Relaxed point defects in AgMg6GaS8 (Cm)

Each is one defect in a periodic cell, named by the atoms that it adds and removes. Nearby atoms may have rearranged, and its site needn't be the most stable one. Unless it was free, the lattice is the bulk crystal's, which may come from another functional.

One S vacancy (Ag3Ga3Mg18S23, charge +2), relaxed in r2SCAN:
47
Lattice="-6.8991 4.0001 6.4993 0.0247 -8.0002 6.5015 6.9485 4.0001 6.5037" pbc="T T T"
S 0.118 -0.024 2.583
Mg -1.067 -2.103 3.324
S -1.078 2.087 5.584
S -1.136 -2.1 5.692
Mg -3.355 1.977 6.254
Mg 0.015 -4.041 6.472
Ag 6.874 3.87 6.508
Ag -0.389 0.013 6.639
Mg 3.74 2.397 6.648
S -3.441 2.09 8.809
S 0.094 -3.968 8.898
S -3.45 -2.11 8.943
S 0.096 4.005 8.858
S 3.5 -1.929 9.011
S 0.212 0.008 9.029
S 3.495 1.92 9.004
Ga -4.599 3.997 8.953
Mg -1.079 -5.904 9.695
Mg -4.609 -0.016 9.668
Mg -1.014 2.051 9.698
Mg -1.032 5.958 9.685
Mg 2.31 -4.007 9.777
Mg -1.042 -2.012 9.771
Ga 2.361 0 9.775
Mg 2.318 4.019 9.785
Mg 5.9 -1.988 9.881
S -4.555 -4.037 12.04
S 2.343 0.022 12.024
S -4.583 0.005 12.113
S -1.203 2.149 12.071
S -1.189 5.841 12.075
S 2.366 -3.97 12.19
S -1.108 -1.989 12.162
S 2.376 3.97 12.206
S 5.78 -1.997 12.267
Mg -3.393 -2.025 12.736
Mg 0.03 -3.949 12.929
Mg 3.487 -1.914 12.918
Mg 3.531 1.947 12.918
Ag -0.035 0.134 13.024
Mg 0.05 3.983 12.964
Mg -3.169 1.596 13.145
S -3.445 -2.079 15.31
S 3.47 -1.894 15.443
S 0.07 3.967 15.401
S 0.19 0.018 15.54
Ga 2.36 0.004 16.251

One S vacancy (Ag3Ga3Mg18S23, charge -2), relaxed in r2SCAN:
47
Lattice="-6.8991 4.0001 6.4993 0.0247 -8.0002 6.5015 6.9485 4.0001 6.5037" pbc="T T T"
S 0.11 -0.031 2.479
Mg -1.034 1.953 3.232
Mg -1.059 -1.964 3.317
Ga 2.479 0.007 3.536
S -1.001 1.875 5.638
S -1.033 -1.886 5.747
Ag 0.987 0.016 6.266
Mg -3.311 1.931 6.329
Mg 0.003 -3.961 6.407
Mg -3.357 -1.97 6.37
Mg 3.16 -1.664 6.426
Mg 3.187 1.648 6.437
Mg -0.03 3.932 6.419
S -3.321 1.796 8.735
S 0.054 -4.007 8.878
S -3.453 -2.135 8.902
S 0.01 4.005 8.899
S 3.446 -1.86 9.008
S 3.471 1.903 9.022
S 0.194 0.036 9.073
Mg 2.334 -3.965 9.749
Mg -1.038 -2.002 9.713
Mg -4.594 -0.011 9.651
Mg 2.288 3.983 9.704
Ga -4.55 -4.014 9.761
Ga 2.338 0.017 9.82
Mg -1.137 1.997 9.784
S -4.481 -4.026 12.023
S -1.115 -2.089 12.105
S 2.408 0.019 12.105
S -4.59 0.095 12.09
S 2.28 3.981 12.139
S -1.388 5.879 12.135
S 2.35 -4.073 12.212
S 5.79 -1.939 12.159
S -1.38 2.115 12.197
Mg -3.395 -1.91 12.844
Mg 3.513 -2.03 12.892
Mg -0.085 4.016 12.92
Ag -0.079 0.078 12.964
Ag -0.046 7.87 12.972
S -3.322 -1.758 15.249
S 3.487 -1.924 15.43
S 0.044 4.008 15.388
S 0.229 0.002 15.542
Mg -1.121 -1.99 16.236
Mg -1.053 2.02 16.256

One S vacancy (Ag3Ga3Mg18S23, charge +1, atomic moments summing to 0.6 μB), loosely relaxed in r2SCAN:
47
Lattice="-6.8991 4.0001 6.4993 0.0247 -8.0002 6.5015 6.9485 4.0001 6.5037" pbc="T T T"
Ag -0.021 -0.112 0.13
S 0.035 -0.025 2.733
Mg -1.084 -2.097 3.344
S -1.111 2.121 5.623
S -1.147 -2.137 5.723
Mg -3.374 1.974 6.358
Mg 0.02 -4.075 6.494
Ag -0.349 0.014 6.557
Mg 3.762 2.403 6.641
Ga -4.67 4.006 8.553
S 0.095 -3.986 8.919
S -3.45 -2.117 8.913
S -3.403 1.97 8.864
S 0.077 4.009 8.879
S 3.497 -1.898 8.996
S 0.22 0.008 8.992
S 3.477 1.917 8.993
Mg -1.096 -5.927 9.729
Mg -1.052 -2.012 9.735
Mg -4.581 -0.025 9.684
Mg -1.061 2.033 9.684
Mg 2.34 -4.006 9.772
Ga 2.348 0.007 9.764
Mg 2.315 4.035 9.759
S -4.533 -4.031 12.003
S 2.341 0.017 12.016
S -1.115 -1.996 12.127
S -4.585 -0.033 12.136
S -1.209 2.17 12.078
S -1.14 5.88 12.112
S 2.365 -3.969 12.2
S 5.794 -2.025 12.246
S 2.375 3.975 12.177
Mg -3.374 -2.038 12.848
Mg 0.029 -3.931 12.947
Mg 3.504 -1.916 12.905
Mg 3.512 1.955 12.917
Ag -0.065 0.13 13.003
Mg 0.062 3.992 12.978
Mg -3.174 1.576 13.136
S -3.364 -1.95 15.373
S 3.474 -1.899 15.409
S 0.078 3.971 15.417
S 0.193 0.021 15.513
Mg -1.03 -2.014 16.204
Ga 2.363 -0.001 16.225
Mg -0.996 2.007 16.358

One S vacancy (Ag3Ga3Mg18S23, charge -1, atomic moments summing to 0.5 μB), relaxed in r2SCAN:
47
Lattice="-6.8991 4.0001 6.4993 0.0247 -8.0002 6.5015 6.9485 4.0001 6.5037" pbc="T T T"
S 0.067 -0.008 2.44
Mg -1.075 -1.995 3.284
Mg -1.076 1.988 3.276
Ga 2.215 0.002 3.563
S -0.989 -1.883 5.709
S -0.998 1.875 5.692
Ag 1.023 0.009 6.035
Mg 0.005 -3.966 6.423
Mg -3.321 -1.977 6.362
Mg 3.264 -1.761 6.398
Mg 3.254 1.758 6.429
Mg -3.321 1.973 6.404
S 0.046 -4.009 8.896
S -3.45 -2.106 8.901
S -3.44 2.024 8.877
S 0.037 4.008 8.898
S 3.448 -1.883 8.959
S 0.203 0.017 8.955
S 3.458 1.898 8.985
Mg 2.33 -4.004 9.731
Mg -1.035 -1.998 9.736
Mg -4.581 0.014 9.695
Mg -1.109 2.005 9.744
Mg 2.305 4.001 9.728
Ga -4.559 -4.001 9.751
Ga 2.324 0.006 9.784
Mg -1.15 5.972 9.755
S -4.489 -4.034 12.017
S -1.141 -2.07 12.139
S 5.781 -1.921 12.15
S 2.413 0.03 12.061
S 2.353 -4.049 12.192
S -4.565 0.052 12.151
S -1.313 2.101 12.161
S 2.342 3.999 12.169
S -1.344 5.867 12.157
Mg 0.005 -4.041 12.923
Mg -3.415 -1.983 12.917
Mg 3.512 -2.008 12.894
Mg -0.03 3.997 12.922
Ag -0.02 7.905 12.905
Ag -0.036 0.067 12.984
S -3.45 -2.018 15.392
S 3.485 -1.906 15.428
S 0.072 4.006 15.388
S 0.203 -0.011 15.55
Mg -1.045 2.029 16.251

One Ga vacancy (Ag3Ga2Mg18S24, charge -3), relaxed in r2SCAN:
47
Lattice="-6.8991 4.0001 6.4993 0.0247 -8.0002 6.5015 6.9485 4.0001 6.5037" pbc="T T T"
Ag -0.039 0.013 0.099
S -0.067 -0.007 2.539
Mg -1.073 1.967 3.238
Mg -1.09 -1.957 3.289
S 2.404 -0.004 5.505
S -1.184 2.065 5.631
S -1.188 -2.045 5.716
Mg 3.473 1.868 6.345
Mg 0.012 -3.994 6.429
Mg 3.431 -1.898 6.352
Ag 0.146 0.047 6.479
Mg -3.407 1.984 6.482
S -3.3 1.806 8.845
S 0.059 -3.991 8.889
S -3.476 -2.124 8.922
S 3.445 -1.882 8.934
S 3.455 1.896 8.932
S 0.068 3.997 8.895
S 0.185 0.011 9.068
Mg 2.362 -4.027 9.728
Mg -1.065 -2.011 9.718
Mg -4.583 0.035 9.704
Ga 2.358 0.009 9.724
Mg 2.344 3.994 9.697
Ga -4.561 -3.995 9.799
Mg -1.124 2.012 9.777
S -4.504 -4 12.05
S 2.417 -0.008 12.015
S -1.124 -2.079 12.107
S 5.784 -1.924 12.11
S -4.573 -0.006 12.144
S 2.336 3.989 12.134
S -1.124 5.96 12.132
S 2.371 -3.996 12.204
S -1.131 2.029 12.203
Mg 0.019 -4.028 12.934
Mg 3.541 -1.987 12.899
Mg 3.498 1.988 12.909
Mg -0.004 4.018 12.932
Mg -3.374 -1.976 12.967
Ag 0.047 -0.044 13.025
S -3.263 -1.791 15.328
S 3.464 -1.878 15.42
S 0.06 4.004 15.395
S 0.235 0.008 15.557
Mg -1.087 -2.008 16.235
Mg -1.06 2.022 16.219

One Ga vacancy (Ag3Ga2Mg18S24, charge -2, atomic moments summing to 0.7 μB), relaxed in r2SCAN:
47
Lattice="-6.8991 4.0001 6.4993 0.0247 -8.0002 6.5015 6.9485 4.0001 6.5037" pbc="T T T"
S -0.22 -0.012 2.449
Mg -1.123 -2.032 3.284
S 2.427 -0.015 5.502
S -1.182 2.104 5.619
S -1.165 -2.044 5.7
Ag 0.133 0.08 6.348
Mg 0.029 -3.993 6.441
Mg 3.437 1.906 6.397
Mg -3.405 1.98 6.496
Ag -6.844 3.975 6.53
S 0.072 -3.981 8.894
S -3.474 -2.132 8.908
S 3.468 -1.893 8.94
S -3.317 1.834 8.86
S 3.439 1.895 8.945
S 0.057 4.008 8.902
S 0.209 0.005 8.975
Mg -1.102 -5.966 9.728
Mg 2.373 -4.03 9.734
Mg -1.064 -1.999 9.703
Mg -4.555 0.023 9.714
Ga 2.359 -0.008 9.717
Mg -1.116 2.003 9.745
Mg 2.328 4.003 9.71
Ga -4.562 -3.994 9.783
Mg -1.121 5.987 9.769
S -4.478 -3.991 12.042
S 2.411 -0.005 12.001
S -1.125 -2.036 12.094
S 2.35 3.996 12.142
S 2.363 -3.99 12.21
S 5.798 -1.944 12.166
S -4.564 -0.012 12.158
S -1.124 2.028 12.177
S -1.139 5.944 12.205
Mg 0.015 -3.975 12.942
Mg 3.527 -1.98 12.9
Mg 3.507 1.988 12.898
Mg -3.439 2.061 12.872
Mg -3.357 -1.963 13.001
Mg 0.023 3.979 12.955
Ag 0.055 -0.023 13.051
S 3.445 -1.875 15.411
S -3.29 -1.849 15.377
S 0.081 3.983 15.412
S 0.222 0.004 15.583
Mg -1.049 2.017 16.262

One interstitial S atom (Ag3Ga3Mg18S25, charge -2), relaxed in r2SCAN:
49
Lattice="-6.8991 4.0001 6.4993 0.0247 -8.0002 6.5015 6.9485 4.0001 6.5037" pbc="T T T"
S 0.036 -0.183 2.524
Mg -0.965 1.968 3.235
Ga 2.174 -0.302 3.359
S -1.173 -2.106 5.632
S 2.366 -0.235 5.625
S -1.117 2.017 5.638
Mg 3.447 1.891 6.264
Mg -0.022 -4.094 6.378
Mg -3.412 -1.93 6.413
Mg -3.386 2.045 6.411
Ag 0.007 -0.069 6.562
S 0.156 -4.029 8.846
S 3.373 2.081 8.85
S 0.001 4.125 8.847
S -3.284 -2.055 8.904
S -3.545 1.899 8.91
S 3.219 -1.531 9.043
S 0.038 0.188 9.075
S -3.695 5.49 9.078
Mg 2.518 -4.024 9.601
Mg -0.915 -1.997 9.725
Mg -4.676 -0.158 9.712
Mg 5.723 1.839 9.734
Mg 2.289 4.168 9.665
Ga -4.29 -3.97 9.823
Ga 2.205 0.281 9.782
Mg -1.201 2.19 9.759
S 5.773 -2.017 12.018
S 2.408 0.14 12.048
S -1.17 6.014 12.048
S 2.383 -4.01 12.096
S -4.32 -3.902 12.098
S -1.059 -2.064 12.093
S -4.618 -0.076 12.108
S -1.157 2.124 12.125
S 2.354 4.072 12.121
Mg 3.517 -1.935 12.775
Ag -6.752 -3.995 12.948
Mg 0.06 -4.002 12.887
Mg -0.015 4.075 12.867
Ag 0.065 0.044 13.024
Mg -3.335 1.787 13.143
Mg -3.245 -1.859 13.155
S -2.326 -0.022 14.757
S 0.003 3.901 15.327
S 3.656 -1.881 15.366
S 0.592 0.007 15.592
Mg -1.159 -1.804 16.095
Mg -1.167 1.81 16.055

One interstitial Ag atom (Ag4Ga3Mg18S24, charge +1), relaxed in r2SCAN:
49
Lattice="-6.8991 4.0001 6.4993 0.0247 -8.0002 6.5015 6.9485 4.0001 6.5037" pbc="T T T"
Ag 0.029 0.022 0.064
S 0.219 0.086 2.572
Mg -1.028 -1.976 3.094
S 2.614 -0.023 5.444
S -1.24 -2.165 5.486
S -1.348 2.403 5.501
Ag 0.577 1.123 5.571
Mg 0.002 -4.045 6.381
Mg -3.534 2.019 6.381
Mg 3.594 2.038 6.379
Ag -0.279 -0.872 7.156
S 0.094 -3.894 8.837
S -3.412 -2.085 8.925
S 3.504 -1.881 8.93
S 3.498 1.931 8.878
S -3.434 2.1 8.866
S 0.09 4.045 8.884
S 0.221 0.072 9.221
Mg -1.097 -5.854 9.601
Ga -4.56 -3.967 9.742
Mg 2.343 -3.974 9.723
Mg -4.567 0.006 9.72
Ga -4.463 4.027 9.662
Mg 2.354 4.013 9.719
Ga 2.462 0.032 9.758
Mg -1.073 2.123 9.755
Mg -1.058 -2.011 9.881
S -4.527 -3.966 12.002
S 2.418 -0.001 12.009
S -1.152 2.107 12.13
S 2.353 -4.002 12.158
S 5.775 -1.982 12.17
S -1.127 -1.883 12.241
S -4.57 0.002 12.153
S 2.379 3.975 12.153
S -1.056 5.992 12.16
Mg -3.401 -2.006 12.887
Mg 3.513 -1.976 12.878
Mg -3.361 1.934 12.946
Mg 3.496 1.962 12.919
Mg 0.046 4.008 12.917
Mg 0.029 -3.824 12.959
Ag 0.108 0.172 13.05
S -3.39 -2.052 15.405
S 3.462 -1.876 15.383
S 0.13 4.013 15.366
S 0.227 0.048 15.541
Mg -0.987 -1.977 16.266
Mg -0.995 2.06 16.28

One interstitial Mg atom (Ag3Ga3Mg19S24, charge +1, atomic moments summing to 0.6 μB), loosely relaxed in r2SCAN:
49
Lattice="-6.8991 4.0001 6.4993 0.0247 -8.0002 6.5015 6.9485 4.0001 6.5037" pbc="T T T"
S 0.147 0.034 2.598
Ga 2.308 0.014 3.302
S -1.323 -2.265 5.509
S 2.389 0.117 5.625
S -1.018 2.088 5.76
Mg 3.883 2.056 6.211
Mg -0.074 -4.097 6.441
Ag -0.166 -0.349 6.356
Mg -3.38 2.011 6.43
Ag -6.743 4.009 6.579
Mg 1.128 1.899 7.328
S 3.468 2.167 8.661
S 0.128 3.912 8.708
S 0.027 -3.945 8.915
S 3.572 -2.189 8.909
S -3.509 -2.052 8.868
S 0.089 0.138 8.89
S -3.542 2.112 8.948
Mg -1.132 -1.913 9.627
Mg 5.808 1.976 9.635
Mg 2.314 -4.092 9.712
Ga -4.53 -3.966 9.731
Ga 2.478 -0.107 9.685
Mg -4.676 0.002 9.732
Mg 2.386 4.118 9.727
Mg -1.047 -5.933 9.802
Mg -1.186 2.065 9.77
S -4.409 -4.008 11.996
S -1.249 -1.785 12.032
S 2.347 -0.136 12.019
S -0.827 5.96 11.978
S -1.21 2.148 12.122
S 2.445 3.988 12.147
S 2.29 -4.131 12.197
S 5.774 -2.08 12.173
S -4.659 0.039 12.163
Mg -0.106 -3.682 12.716
Mg -3.474 -1.954 12.88
Mg 3.515 -2.048 12.914
Mg 3.402 1.866 12.868
Mg 0.112 3.967 12.912
Ag 0.058 0.191 13.001
Mg -3.436 1.995 12.959
S 0.03 3.977 15.347
S -3.413 -2.155 15.421
S 3.546 -1.842 15.433
S 0.271 -0.016 15.491
Mg -0.967 -2.038 16.105
Mg -1.009 1.954 16.269

One interstitial Ga atom (Ag3Ga4Mg18S24, charge +3), loosely relaxed in r2SCAN:
49
Lattice="-6.8991 4.0001 6.4993 0.0247 -8.0002 6.5015 6.9485 4.0001 6.5037" pbc="T T T"
S 0.201 0.15 2.606
Ga -0.063 0.046 4.959
S -1.135 -1.965 5.25
S 2.239 -0.015 5.406
S -1.047 2.012 5.421
Mg 0.099 -3.991 6.234
Mg -3.375 2.044 6.304
Mg -3.374 -1.96 6.395
Mg 3.347 2.01 6.375
Mg 0.079 3.986 6.554
Ag -0.182 -1.238 7.319
Mg 5.871 1.999 8.622
S 0.106 -3.729 8.728
S 3.405 1.96 8.849
S -3.393 2.162 8.815
S -3.361 -2.048 8.913
S 3.483 -1.813 8.94
S 0.07 4.065 8.986
S 0.199 0.088 9.213
Mg -1.132 -5.676 9.414
Ga -4.374 4.067 9.589
Mg 2.327 -3.892 9.72
Mg -4.505 0.048 9.684
Mg 2.359 4.052 9.739
Ga -4.552 -3.89 9.754
Mg 5.857 -1.91 9.81
Ga 2.43 0.065 9.799
Mg -1.068 2.121 9.81
Mg -0.984 6.034 9.942
Mg -1.07 -1.949 10.003
S -4.447 -3.944 12.036
S 2.406 0.114 12.047
S 2.345 -3.961 12.143
S -4.487 0.027 12.122
S 5.713 -1.866 12.233
S -1.188 2.021 12.171
S 2.443 4.034 12.163
S -1.082 -2.102 12.332
S -1.168 5.859 12.455
Mg 3.414 -1.909 12.906
Mg 0.143 3.818 12.942
Mg -3.353 -1.96 12.956
Mg -3.408 2.02 12.955
Ag 0.048 0.022 13.112
S 3.427 -1.817 15.405
S 0.185 3.968 15.381
S -3.351 -1.986 15.486
S 0.204 0.058 15.64
Ag 0.05 0.035 19.082

One interstitial Ga atom (Ag3Ga4Mg18S24, charge +1), loosely relaxed in r2SCAN:
49
Lattice="-6.8991 4.0001 6.4993 0.0247 -8.0002 6.5015 6.9485 4.0001 6.5037" pbc="T T T"
S 0.107 -0.013 2.528
Mg -1.103 -2.025 3.285
Ga 2.262 -0.034 3.26
S 2.268 0.068 5.521
S -1.101 -2.014 5.681
S -1.208 2.121 5.679
Mg -3.342 -1.968 6.442
Mg 3.33 -1.877 6.372
Mg -3.458 1.98 6.433
Mg 3.448 2.015 6.386
Mg -0.028 -4.004 6.458
Ag 6.863 3.9 6.528
Ag -0.079 0.082 6.611
S 0.055 -3.982 8.916
S 3.433 -1.822 8.899
S 3.468 1.963 8.9
S 0.062 4.002 8.92
S -3.436 -2.1 8.956
S -3.489 2.072 8.957
S 0.173 0.044 9.121
Ga -4.506 -4.04 9.712
Mg 2.345 -3.984 9.681
Mg -4.626 -0.022 9.735
Ga 2.379 0.076 9.708
Mg -1.043 -5.972 9.791
Mg -1.041 -2.004 9.78
Mg 5.847 -1.957 9.78
Mg -1.101 2.047 9.771
Mg 2.33 4.016 9.765
Mg -1.099 5.947 9.773
S -4.602 -4.111 11.969
S 2.671 0.019 11.959
S 2.341 -3.963 12.132
S -1.197 5.865 12.145
S -1.197 -1.984 12.227
S 5.851 -1.992 12.156
S -4.58 -0.022 12.175
S -1.197 1.966 12.218
S 2.337 3.962 12.204
Mg -3.579 -2.162 12.878
Mg 3.598 -2.035 12.893
Ag 0.461 -0.007 12.85
Mg 0.032 -3.981 12.973
Mg 0.006 3.97 12.971
Ga -1.924 -0.022 13.831
S -3.496 -2.174 15.416
S 3.523 -1.926 15.403
S 0.064 3.998 15.406
S 0.235 -0.012 15.49

One interstitial Ga atom (Ag3Ga4Mg18S24, charge +2, atomic moments summing to 0.6 μB), relaxed in r2SCAN:
49
Lattice="-6.8991 4.0001 6.4993 0.0247 -8.0002 6.5015 6.9485 4.0001 6.5037" pbc="T T T"
S -0.043 0.155 2.553
Ga -0.049 0.043 4.857
S -1.132 -1.956 5.292
S 2.221 -0.038 5.34
S -1.034 2.004 5.433
Mg 0.082 -3.974 6.268
Mg -3.342 1.978 6.331
Mg 3.306 1.965 6.312
Mg 3.446 -1.956 6.428
Mg -3.36 -1.938 6.422
Mg 0.059 3.977 6.563
Ag -0.129 -1.142 7.305
Mg 5.799 2.009 8.6
S 0.096 -3.753 8.752
S -3.242 1.921 8.78
S 3.35 1.953 8.813
S -3.369 -2.077 8.934
S 3.487 -1.789 8.935
S 0.04 4.064 9
S 0.225 0.057 9.281
Mg -1.18 -5.689 9.438
Ga -4.337 4.051 9.358
Mg 2.333 -3.856 9.738
Mg -4.499 0.021 9.687
Mg 2.338 4.044 9.714
Ga -4.548 -3.9 9.801
Mg 5.853 -1.892 9.805
Ga 2.449 0.068 9.817
Mg -1.046 2.081 9.844
Mg -0.977 6.077 9.941
Mg -1.075 -1.968 9.987
S -4.391 -3.957 12.084
S -4.507 0.015 12.128
S 2.444 0.123 12.069
S 2.414 4.012 12.135
S 2.336 -3.948 12.172
S 5.723 -1.872 12.229
S -1.196 2.014 12.215
S -1.07 -2.094 12.323
S -1.185 5.879 12.449
Mg 3.429 -1.911 12.922
Mg 0.12 3.84 12.943
Mg -3.324 -1.923 13.022
Ag 0.081 0.014 13.123
S 3.39 -1.818 15.413
S 0.171 3.998 15.384
S -3.238 -1.78 15.501
S 0.227 0.092 15.66
Ag 0.101 0.041 19.117

S in place of one Ag atom (Ag2Ga3Mg18S25, charge +1), loosely relaxed in r2SCAN:
48
Lattice="-6.8991 4.0001 6.4993 0.0247 -8.0002 6.5015 6.9485 4.0001 6.5037" pbc="T T T"
S 0.203 -0.016 2.66
Mg -1.055 -2.02 3.338
Mg -1.049 1.991 3.373
S 2.402 0.004 5.545
S -1.169 -2.265 5.705
S -1.131 1.983 5.754
Mg -3.41 2.069 6.415
Mg 0.08 -4.137 6.492
Ag -0.004 -0.17 6.488
Mg 3.379 2.011 6.461
S 6.095 3.998 6.525
S 0.064 -4.059 8.916
S -3.408 -2.086 8.94
S 3.479 -1.919 8.904
S 3.509 1.906 8.941
S -3.423 2.101 8.947
S 0.118 4.013 8.908
S 0.211 -0.004 9.037
Mg 2.341 -4.021 9.715
Mg -4.559 0.002 9.725
Ga 2.382 -0.001 9.74
Mg 2.383 4.021 9.748
Ga -4.482 -3.995 9.777
Mg -1.012 -2.036 9.781
Mg -1.022 2.035 9.753
Ga -4.509 3.996 9.778
S -4.557 -4.023 12.003
S 5.676 -2.146 12.036
S 2.412 0.006 12.002
S -1.241 6.156 12.016
S 2.317 -4.001 12.152
S -1.112 -2.029 12.19
S -4.538 -0.036 12.167
S -1.136 2.231 12.156
S 2.415 4.022 12.185
Mg 0.002 -4.017 12.945
Mg -3.398 -2.086 12.853
Mg 3.383 -1.995 12.949
Ag 0.001 0.12 12.917
Mg -3.406 2.01 12.888
Mg 3.517 1.969 12.938
Mg 0.112 4.12 12.927
S -3.416 -2.101 15.394
S 3.557 -1.899 15.429
S 0.115 4.053 15.369
S 0.301 0.027 15.457
Mg -0.994 -1.958 15.994
Mg -0.992 2.006 16.012

S in place of one Mg atom (Ag3Ga3Mg17S25, charge +2), loosely relaxed in r2SCAN:
48
Lattice="-6.8991 4.0001 6.4993 0.0247 -8.0002 6.5015 6.9485 4.0001 6.5037" pbc="T T T"
S 0.126 -0.045 2.524
Mg -1.103 2 3.269
Mg -1.105 -2.029 3.452
S 2.39 0.272 5.398
S -1.167 1.949 5.66
S -1.107 -2.01 5.839
S 3.599 1.966 6.091
Mg -3.427 2.002 6.41
Mg -0.02 3.858 6.44
Mg 0.019 -4.022 6.484
Mg 3.459 -1.906 6.469
Ag 0.163 -0.005 6.568
S 0.057 -4.034 8.937
S -3.45 2.116 8.931
S 0.128 3.973 8.868
S -3.452 -2.101 8.978
S 3.458 -1.848 8.957
S 0.206 0.015 9.101
S 3.49 1.915 9.26
Mg 2.372 -4.005 9.453
Ga -4.573 4.029 9.513
Mg -4.615 0.008 9.727
Mg -1.029 -2.025 9.776
Mg 5.852 -1.942 9.773
Mg -1.042 2.038 9.765
Ga 2.359 0.047 9.893
Mg 2.341 3.976 9.865
S -1.371 6.066 11.907
S 2.56 -4.264 12.002
S -4.566 -4.049 12.003
S -1.04 -2.111 12.197
S 5.815 -1.969 12.173
S 2.359 -0.108 12.156
S -4.548 0.073 12.182
S -1.225 2.175 12.152
S 2.282 4.013 12.293
Mg -3.384 -2.022 12.707
Mg 3.496 1.949 12.926
Mg 3.61 -1.993 12.996
Ag -0.081 0.104 12.986
Mg -0.014 4 13.045
Ag 0.038 7.962 12.992
S -3.446 -2.107 15.233
S 3.474 -1.944 15.464
S 0.206 0.053 15.525
S 0.049 4.061 15.451
Mg -1.037 -2.005 15.802
Ga 2.383 -0.011 16.228

S in place of one Mg atom (Ag3Ga3Mg17S25, charge -2), loosely relaxed in r2SCAN:
48
Lattice="-6.8991 4.0001 6.4993 0.0247 -8.0002 6.5015 6.9485 4.0001 6.5037" pbc="T T T"
S 0.214 -0.004 2.535
S 2.388 0.017 5.515
S -1.101 2.059 5.536
S -1.114 -2.047 5.638
Mg 0.053 -4.027 6.312
S -4.488 0.031 6.331
Ag 0.016 0.031 6.53
Mg 3.434 1.974 6.519
Mg -3.297 2.07 6.475
S -0.382 4.008 8.584
S 0.131 -3.992 8.799
S -3.383 -2.153 8.906
S 3.451 -1.97 8.88
S 3.491 1.816 8.936
S 0.213 0.041 9.049
S -3.346 2.174 9.006
Mg -4.589 0.016 9.304
Mg -1.063 -5.965 9.639
Ga -4.43 -4.064 9.733
Mg 2.368 -4.035 9.705
Mg -1.016 -2.013 9.662
Ga 2.428 0 9.703
Mg 5.823 1.967 9.726
Ga -4.501 4.04 9.741
Mg -0.845 2.094 9.991
Mg -0.838 5.933 9.959
S 0.998 4.019 10.257
S -4.441 -4.015 12.019
S -1.121 -2.025 12.05
S -4.559 -0.036 11.955
S 2.434 -0.025 11.983
S 2.417 -3.987 12.128
S 5.796 -1.965 12.092
S -1.19 1.967 12.345
S -1.221 6.035 12.298
Mg 0.087 -3.973 12.699
Mg -3.379 -1.984 12.846
Mg -3.495 1.964 12.846
Mg 0.026 4.021 12.796
Mg 3.558 -1.965 12.925
Mg 3.568 1.939 12.885
Ag -6.784 -3.95 13.01
Ag 0.119 -0.079 13.073
S -3.385 -2.062 15.397
S 3.58 -1.846 15.354
S -0.003 3.993 15.358
S 0.295 -0.037 15.592
Mg -1.025 1.991 16.188

S in place of one Mg atom (Ag3Ga3Mg17S25, charge -4), loosely relaxed in r2SCAN:
48
Lattice="-6.8991 4.0001 6.4993 0.0247 -8.0002 6.5015 6.9485 4.0001 6.5037" pbc="T T T"
S 0.251 0.076 2.59
Mg -1.01 -1.96 3.316
Ga 2.384 0.038 3.346
S 2.348 0.103 5.61
S -1.211 2.059 5.606
S -1.193 -2.016 5.72
Mg -0.082 -3.992 6.427
Mg -3.447 2.042 6.456
Mg 3.644 2.077 6.498
Mg 0.038 3.905 6.451
Ag -0.002 0.037 6.555
Ag -6.83 3.927 6.562
S 3.857 2.704 8.837
S 0.041 -3.97 8.91
S 3.727 -2.399 8.867
S -3.47 -2.005 8.941
S 0.119 4.019 8.871
S -0.107 0.081 9.021
S -3.452 2.156 8.993
Ga 2.49 0.124 9.15
Mg -1.097 -5.972 9.721
Mg 2.34 -4.088 9.727
Ga -4.513 -3.892 9.794
Mg -1.085 -1.941 9.779
Mg -4.65 0.073 9.781
Mg -1.01 5.987 9.785
Mg 2.353 4.208 9.874
Mg -1.076 2.108 9.96
S 2.579 0.051 11.806
S 2.349 -3.998 12.149
S -4.441 -3.896 12.065
S -1.362 0.982 12.119
S -1.088 6 12.107
S -1.122 -2.183 12.18
S -4.668 0.054 12.225
S -1.205 3.172 12.173
S 2.366 4.105 12.25
S 5.789 -2.009 12.252
Mg 3.467 -1.911 12.837
Mg 3.437 2.056 12.833
Mg -3.364 -1.869 12.929
Mg -3.314 2.095 12.98
Ag 0.537 -0.353 13.099
S -3.383 -2.131 15.428
S 3.494 -1.728 15.404
S 0.065 4.036 15.549
S 0.294 0.016 15.583
Mg -0.994 2.042 16.319

S in place of one Mg atom (Ag3Ga3Mg17S25, charge +1, atomic moments summing to 0.7 μB), loosely relaxed in r2SCAN:
48
Lattice="-6.8991 4.0001 6.4993 0.0247 -8.0002 6.5015 6.9485 4.0001 6.5037" pbc="T T T"
S 0.131 -0.049 2.517
Mg -1.115 -2.032 3.429
S 2.506 0.109 5.378
S -1.127 1.976 5.651
S -1.074 -1.984 5.816
S 3.695 1.721 6.061
Mg -3.394 2.021 6.369
Mg -0.003 -4.02 6.463
Ag 6.893 3.952 6.49
Ag 0.208 0.037 6.58
S 0.101 3.983 8.85
S 0.042 -4.015 8.902
S -3.457 -2.087 8.944
S 3.464 -1.836 8.946
S -3.44 2.115 8.885
S 0.225 0.014 9.101
S 3.486 1.943 9.257
Ga -4.563 4.029 9.509
Ga -4.556 -3.995 9.727
Mg 2.314 -3.93 9.658
Mg -4.606 0.016 9.704
Mg -1.035 2.039 9.742
Mg -1.061 -5.985 9.762
Mg -1.041 -2.02 9.773
Mg 5.837 -1.952 9.799
Mg 2.323 3.997 9.819
Ga 2.382 0.071 9.897
S -1.265 5.84 11.921
S -4.583 -4.041 12.005
S 2.353 -3.94 12.075
S -4.575 0.061 12.15
S -1.189 2.102 12.137
S -1.144 -2.084 12.184
S 5.778 -1.974 12.192
S 2.362 -0.036 12.161
S 2.312 4.034 12.266
Mg -3.448 -2.014 12.767
Mg 0.04 -4.062 12.896
Mg 3.536 1.982 12.881
Mg 3.527 -1.997 12.968
Ag -0.073 0.039 13.019
Mg -3.395 2.013 12.979
Mg 0.03 3.923 13.04
S -3.482 -2.051 15.296
S 3.483 -1.916 15.471
S 0.048 4.041 15.45
S 0.198 0.045 15.551
Mg -1.057 -2.014 15.883
